Relaxed structures: LiCdInTe2Se

The Te and Se atoms of LiCdInTe2Se were arranged in different patterns on the sites that they share. All patterns used one cell of 12 atoms with 6 of these sites, and the atoms and the lattice relaxed.

LiCdInTe2Se (Cm), relaxed in HSE06:
{"group": "Cm", "cell": {"a": 14.727, "b": 4.489, "c": 6.323, "beta": 115.4}, "sites": [["Cd", "2a", 0.3434, 0, 0.3747], ["In", "2a", 0.1583, 0.5, 0.6998], ["Li", "2a", 0.4988, 0.5, 0.9655], ["Se", "2a", 0.0024, 0.5, 0.7831], ["Te", "2a", 0.1585, 0, 0.4255], ["Te", "2a", 0.3404, 0.5, 0.0988]]}

LiCdInTe2Se (started in Cm), relaxed in PBEsol:
12
Lattice="-6.5665 -3.123 -2.2341 -6.5781 3.1158 2.2345 -0.0113 6.2382 -4.4677" pbc="T T T"
Se -6.604 4.453 -4.467
Te -11.09 4.61 -4.468
Te -2.074 4.597 -4.468
In -8.67 5.975 -4.468
Cd -4.52 6.034 -4.468
Li -6.545 -2.891 -2.233
Te -8.641 1.474 -2.234
Te -4.512 1.495 -2.234
Cd -11.086 2.911 -2.234
In -2.092 2.859 -2.234
Li -6.557 3.347 -2.233
Se -6.604 4.453 0.001

LiCdInTe2Se (started in Cm), relaxed in r2SCAN:
12
Lattice="-6.6524 -3.1677 -2.246 -6.6598 3.1514 2.2462 -0.0072 6.3188 -4.4919" pbc="T T T"
Se -6.693 4.534 -4.492
Te -2.115 4.637 -4.492
Te -11.198 4.669 -4.492
In -8.772 6.045 -4.492
Cd -4.579 6.111 -4.492
Li -6.635 -2.952 -2.246
Te -8.767 1.47 -2.246
Te -4.539 1.518 -2.246
Cd -11.232 2.944 -2.246
In -2.112 2.894 -2.246
Li -6.642 3.367 -2.246
Se -6.693 4.534 0.001

LiCdInTe2Se (P1), P1 order with 56% unlike pairs, relaxed in PBEsol:
12
Lattice="-6.618 -3.1439 -2.2063 -6.6241 3.1156 2.22 0.0031 6.2573 -4.4234" pbc="T T T"
Te -11.17 4.639 -4.452
Te -6.6 4.385 -4.438
Se -2.116 4.528 -4.434
Cd -4.343 6.013 -4.415
In -8.779 6.056 -4.361
In -2.09 2.977 -2.263
Te -8.731 1.532 -2.19
Te -4.452 1.523 -2.174
Cd -11.159 2.979 -2.205
Li -6.576 3.247 -2.022
Se -6.649 4.584 0.036
Li -6.825 3.108 2.037

LiCdInTe2Se (P1), P1 order with 56% unlike pairs, relaxed in r2SCAN:
12
Lattice="-6.69 -3.1774 -2.2211 -6.6996 3.1568 2.2334 -0.0011 6.3319 -4.4515" pbc="T T T"
Te -6.684 4.48 -4.463
Se -2.147 4.575 -4.459
Te -11.27 4.705 -4.473
In -8.878 6.141 -4.382
Cd -4.389 6.096 -4.442
In -2.113 3.009 -2.284
Te -8.85 1.532 -2.207
Te -4.482 1.546 -2.194
Cd -11.299 3.01 -2.219
Li -6.659 3.271 -2.042
Se -6.746 4.65 0.026
Li -6.889 3.146 2.054

LiCdInTe2Se (P1), P1 order with 50% unlike pairs, relaxed in HSE06:
12
Lattice="-6.7226 -3.1702 -2.2128 -6.739 3.17 2.2165 -0.0138 6.3433 -4.4339" pbc="T T T"
Te -6.76 4.597 -4.454
Se -11.217 4.732 -4.453
Se -2.248 4.609 -4.445
In -9.028 6.163 -4.372
Cd -4.462 6.227 -4.354
In -2.21 3.05 -2.278
Cd -11.289 3.157 -2.299
Te -8.937 1.551 -2.197
Te -4.55 1.579 -2.191
Li -6.74 3.183 -2.204
Li -6.758 9.258 -2.228
Te -6.746 4.602 0.029

LiCdInTe2Se (P1), P1 order with 50% unlike pairs, relaxed in PBEsol:
12
Lattice="-6.6653 -3.1323 -2.1974 -6.6821 3.1323 2.2023 -0.0133 6.2662 -4.4021" pbc="T T T"
Te -6.693 4.52 -4.436
Se -2.225 4.572 -4.415
Se -11.143 4.664 -4.429
In -8.954 6.091 -4.347
Cd -4.421 6.141 -4.325
In -2.193 3.014 -2.254
Cd -11.19 3.122 -2.282
Te -8.847 1.568 -2.181
Te -4.534 1.555 -2.171
Li -6.674 3.169 -2.184
Li -6.707 9.121 -2.21
Te -6.675 4.531 0.048

LiCdInTe2Se (P1), P1 order with 50% unlike pairs, relaxed in r2SCAN:
12
Lattice="-6.724 -3.1709 -2.214 -6.7408 3.1707 2.219 -0.0133 6.3441 -4.4366" pbc="T T T"
Te -6.758 4.598 -4.459
Se -11.224 4.731 -4.457
Se -2.246 4.615 -4.448
In -9.032 6.166 -4.375
Cd -4.458 6.224 -4.353
In -2.211 3.051 -2.278
Cd -11.294 3.16 -2.303
Te -8.941 1.56 -2.199
Te -4.552 1.573 -2.191
Li -6.738 3.185 -2.204
Li -6.761 9.251 -2.228
Te -6.745 4.602 0.033
